Relaxed structures: amorphous Si0.5Y0.5O1.27N0.32 on 4H-SiC

The learned potential PET-MAD made the insulator by melting and quenching. DFT then relaxed each cell, the stacks only partly.

A periodic stack with two interfaces, and hydrogen caps where the channel is cut (C120H24N14O61Si140Y20), relaxed in r2SCAN:
379
Lattice="9.2284 5.328 0 -9.2284 5.328 0 0 0 46.0611" pbc="T T T"
Si 0.005 5.253 0.006
Si 3.106 5.353 0.034
Si 1.527 7.969 0.039
Si 4.565 7.997 0.01
Si 1.545 2.63 0.098
Si -6.159 5.296 0.112
Si -3.116 5.312 0.064
C -0.028 7.058 0.522
C -1.512 9.701 0.483
C -0.026 1.769 0.646
C -1.552 4.435 0.633
C 1.555 4.42 0.634
C 4.663 4.441 0.554
C -3.124 7.1 0.6
C 6.134 7.106 0.564
C -4.618 4.42 0.68
C -6.155 7.081 0.687
C 3.061 7.107 0.688
C 1.513 9.744 0.674
Si -0.008 1.772 2.518
Si -4.615 4.435 2.543
Si -1.538 4.434 2.52
Si 1.54 4.436 2.523
Si 4.633 4.441 2.48
Si -6.148 7.099 2.545
Si -3.085 7.111 2.498
Si -0.009 7.098 2.482
Si 3.076 7.107 2.537
Si 6.146 7.102 2.487
Si -1.532 9.747 2.454
Si 1.527 9.765 2.534
C -1.538 0.888 3.142
C 1.538 0.888 3.142
C -6.152 3.552 3.142
C -3.076 3.552 3.142
C 0 3.552 3.142
C 3.076 3.552 3.142
C 6.152 3.552 3.142
C -4.614 6.216 3.142
C -1.538 6.216 3.142
C 1.538 6.216 3.142
C 4.614 6.216 3.142
C 0 8.88 3.142
Si -1.538 0.888 5.036
Si 1.538 0.888 5.036
Si -6.152 3.552 5.036
Si -3.076 3.552 5.036
Si 0 3.552 5.036
Si 3.076 3.552 5.036
Si 6.152 3.552 5.036
Si -4.614 6.216 5.036
Si -1.538 6.216 5.036
Si 1.538 6.216 5.036
Si 4.614 6.216 5.036
Si 0 8.88 5.036
C -3.076 1.776 5.666
C 0 1.776 5.666
C 3.076 1.776 5.666
C -7.69 4.44 5.666
C -4.614 4.44 5.666
C -1.538 4.44 5.666
C 1.538 4.44 5.666
C 4.614 4.44 5.666
C 7.69 4.44 5.666
C -3.076 7.104 5.666
C 0 7.104 5.666
C 3.076 7.104 5.666
Si -3.076 1.776 7.554
Si 0 1.776 7.554
Si 3.076 1.776 7.554
Si -7.69 4.44 7.554
Si -4.614 4.44 7.554
Si -1.538 4.44 7.554
Si 1.538 4.44 7.554
Si 4.614 4.44 7.554
Si 7.69 4.44 7.554
Si -3.076 7.104 7.554
Si 0 7.104 7.554
Si 3.076 7.104 7.554
C 0 0 8.178
C -4.614 2.664 8.178
C -1.538 2.664 8.178
C 1.538 2.664 8.178
C 4.614 2.664 8.178
C -6.152 5.328 8.178
C -3.076 5.328 8.178
C 0 5.328 8.178
C 3.076 5.328 8.178
C 6.152 5.328 8.178
C -1.538 7.992 8.178
C 1.538 7.992 8.178
Si 0 0 10.071
Si -4.614 2.664 10.071
Si -1.538 2.664 10.071
Si 1.538 2.664 10.071
Si 4.614 2.664 10.071
Si -6.152 5.328 10.071
Si -3.076 5.328 10.071
Si 0 5.328 10.071
Si 3.076 5.328 10.071
Si 6.152 5.328 10.071
Si -1.538 7.992 10.071
Si 1.538 7.992 10.071
C -3.076 1.776 10.702
C 0 1.776 10.702
C 3.076 1.776 10.702
C -7.69 4.44 10.702
C -4.614 4.44 10.702
C -1.538 4.44 10.702
C 1.538 4.44 10.702
C 4.614 4.44 10.702
C 7.69 4.44 10.702
C -3.076 7.104 10.702
C 0 7.104 10.702
C 3.076 7.104 10.702
H -3.076 1.776 11.772
H 0 1.776 11.772
H 3.076 1.776 11.772
H -7.69 4.44 11.772
H -4.614 4.44 11.772
H -1.538 4.44 11.772
H 1.538 4.44 11.772
H 4.614 4.44 11.772
H 7.69 4.44 11.772
H -3.076 7.104 11.772
H 0 7.104 11.772
H 3.076 7.104 11.772
H -3.076 1.776 15.632
H 0 1.776 15.632
H 3.076 1.776 15.632
H -7.69 4.44 15.632
H -4.614 4.44 15.632
H -1.538 4.44 15.632
H 1.538 4.44 15.632
H 4.614 4.44 15.632
H 7.69 4.44 15.632
H -3.076 7.104 15.632
H 0 7.104 15.632
H 3.076 7.104 15.632
C -3.076 1.776 16.702
C 0 1.776 16.702
C 3.076 1.776 16.702
C -7.69 4.44 16.702
C -4.614 4.44 16.702
C -1.538 4.44 16.702
C 1.538 4.44 16.702
C 4.614 4.44 16.702
C 7.69 4.44 16.702
C -3.076 7.104 16.702
C 0 7.104 16.702
C 3.076 7.104 16.702
Si 0 0 17.333
Si -4.614 2.664 17.333
Si -1.538 2.664 17.333
Si 1.538 2.664 17.333
Si 4.614 2.664 17.333
Si -6.152 5.328 17.333
Si -3.076 5.328 17.333
Si 0 5.328 17.333
Si 3.076 5.328 17.333
Si 6.152 5.328 17.333
Si -1.538 7.992 17.333
Si 1.538 7.992 17.333
C 0 0 19.227
C -4.614 2.664 19.227
C -1.538 2.664 19.227
C 1.538 2.664 19.227
C 4.614 2.664 19.227
C -6.152 5.328 19.227
C -3.076 5.328 19.227
C 0 5.328 19.227
C 3.076 5.328 19.227
C 6.152 5.328 19.227
C -1.538 7.992 19.227
C 1.538 7.992 19.227
Si -3.076 1.776 19.85
Si 0 1.776 19.85
Si 3.076 1.776 19.85
Si -7.69 4.44 19.85
Si -4.614 4.44 19.85
Si -1.538 4.44 19.85
Si 1.538 4.44 19.85
Si 4.614 4.44 19.85
Si 7.69 4.44 19.85
Si -3.076 7.104 19.85
Si 0 7.104 19.85
Si 3.076 7.104 19.85
C -3.076 1.776 21.738
C 0 1.776 21.738
C 3.076 1.776 21.738
C -7.69 4.44 21.738
C -4.614 4.44 21.738
C -1.538 4.44 21.738
C 1.538 4.44 21.738
C 4.614 4.44 21.738
C 7.69 4.44 21.738
C -3.076 7.104 21.738
C 0 7.104 21.738
C 3.076 7.104 21.738
Si -1.538 0.888 22.369
Si 1.538 0.888 22.369
Si -6.152 3.552 22.369
Si -3.076 3.552 22.369
Si 0 3.552 22.369
Si 3.076 3.552 22.369
Si 6.152 3.552 22.369
Si -4.614 6.216 22.369
Si -1.538 6.216 22.369
Si 1.538 6.216 22.369
Si 4.614 6.216 22.369
Si 0 8.88 22.369
C -1.538 0.888 24.262
C 1.538 0.888 24.262
C -6.152 3.552 24.262
C -3.076 3.552 24.262
C 0 3.552 24.262
C 3.076 3.552 24.262
C 6.152 3.552 24.262
C -4.614 6.216 24.262
C -1.538 6.216 24.262
C 1.538 6.216 24.262
C 4.614 6.216 24.262
C 0 8.88 24.262
Si 0.008 1.771 24.846
Si 3.072 1.773 24.909
Si -7.681 4.443 24.899
Si -4.625 4.439 24.906
Si -1.534 4.439 24.858
Si 1.533 4.444 24.904
Si 4.616 4.446 24.906
Si 7.691 4.441 24.908
Si -3.063 7.104 24.896
Si 0 7.115 24.905
Si 3.082 7.108 24.918
Si 6.145 7.105 24.877
C -3.079 1.797 26.74
C 0.026 1.772 26.696
C -1.524 4.431 26.737
C 3.071 1.789 26.822
C -7.667 4.461 26.792
C -4.634 4.45 26.801
C 1.513 4.464 26.83
C 4.622 4.455 26.806
C 7.698 4.463 26.816
C -3.034 7.098 26.793
C 0.003 7.146 26.802
C 3.09 7.122 26.821
Si -1.521 2.633 27.248
Si -3.075 5.292 27.316
Si 1.519 2.676 27.398
Si -9.198 5.338 27.353
Si 3.07 5.349 27.427
Si -0.043 5.38 27.382
Si 6.167 5.385 27.44
Si -4.584 7.982 27.363
Si 1.556 8.031 27.433
Si -4.586 2.68 27.498
Si -6.148 5.341 27.513
Si -1.522 8.039 27.501
O -1.359 2.44 28.9
O 0.142 0.217 29.021
O -2.977 5.095 28.961
O -0.288 5.533 29.046
O -4.487 7.918 28.979
O 1.259 2.597 29.058
O -4.442 2.692 29.102
O 3.003 5.318 29.072
O 6.138 5.512 29.055
O 1.54 8.127 29.055
O -1.495 8.154 29.139
O -6.148 5.366 29.167
Si -0.024 1.758 29.624
Si -1.691 5.298 29.968
Y 4.65 4.37 30.225
Y 1.701 6.473 30.505
Y -2.933 2.186 30.58
Y -4.709 6.427 30.586
Si -1.57 7.951 30.824
Y 1.681 9.612 30.809
O -1.246 4.11 30.933
N -2.345 6.433 31.031
O -0.404 1.575 31.148
O 3.525 2.841 31.424
N -0.035 7.738 31.583
O 2.784 7.962 31.64
N -2.449 9.139 31.62
O 5.228 5.949 31.737
O -5.642 5.266 32.215
O 1.833 5.439 32.477
O -2.643 2.803 32.721
Si 6.013 4.848 32.667
Y -0.64 5.461 32.697
N -8.263 5.144 33.084
Y 2.622 3.526 33.25
Y -0.704 1.728 33.378
O 4.776 4.17 33.502
Si -6.658 5.234 33.552
Y -0.566 8.87 33.566
Y 2.66 7.195 33.677
O 0.143 3.737 33.829
Y -3.797 4.176 33.758
O 7.078 5.359 33.809
N -2.215 5.625 34.343
O -5.982 3.983 34.375
O -6.269 6.657 34.357
O 0.762 7.336 34.792
O 4.353 6.577 35.045
O -2.054 8.311 35.187
O 3.202 3.571 35.512
O -2.956 3.082 35.6
Y 5.358 4.236 35.563
Si -2.552 6.766 35.592
O -0.124 1.967 35.724
Y -0.994 4.156 35.82
Si -5.774 7.311 35.831
N -4.144 7.133 36.204
Si 5.213 7.341 36.171
O 2.326 1.508 36.919
O 5.995 6.058 36.932
N -1.588 6.223 36.913
Si 0.698 1.437 36.978
Y 0.489 7.047 36.982
O 4.262 8.122 37.226
O -8.887 5.228 37.345
O 0.605 4.757 37.466
O 0.173 2.282 38.325
O -0.632 8.486 38.372
Si 5.957 5.575 38.546
O 5.455 4.006 38.588
O 2.2 7.095 38.597
Y -2.547 7.266 38.6
Si 3.764 7.689 38.712
Si -0.351 10.036 38.725
Si 0.507 3.851 38.78
O 7.516 5.564 39.035
N 4.815 6.511 39.325
O -5.731 3.631 39.683
O 1.811 3.585 39.686
O -0.725 4.121 39.853
O -3.02 5.479 39.95
O 0.622 10.2 40.014
Y 3.53 4.822 40.137
O -0.753 6.748 40.275
Si -1.523 5.367 40.646
Y 1.4 7.938 40.556
Y 0.483 1.746 40.898
Y -5.009 5.046 41.189
O 2.222 6.105 41.319
O -1.189 1.082 42.046
O 3.747 3.756 42.042
O 2.861 8.926 42.245
O 0.292 3.437 42.346
N -6.718 6.691 42.265
N -3.892 6.772 42.29
N -1.716 5.142 42.371
Si 4.005 2.323 42.791
Y 1.974 4.794 42.982
Si -0.863 3.978 43.342
Si -2.64 6.324 43.324
Si -1.337 1.031 43.63
Si -7.473 6.285 43.779
Si 2.941 8.889 43.846
N 0.164 0.306 44.242
O -1.801 7.486 44.239
N -1.489 2.68 44.276
O 6.619 5.548 44.328
O 4.325 2.643 44.392
O -4.929 2.864 44.445
O 0.001 4.989 44.404
O 1.653 8.059 44.45
O 1.683 2.477 44.514
N -6.318 5.188 44.458
O -3.145 5.29 44.498
O 3.13 5.479 44.515
Si 6.223 5.346 45.941
Si -1.603 7.873 45.882
Si -1.552 2.683 46.03
Si 4.549 2.656 46.017
Si -9.188 5.329 46
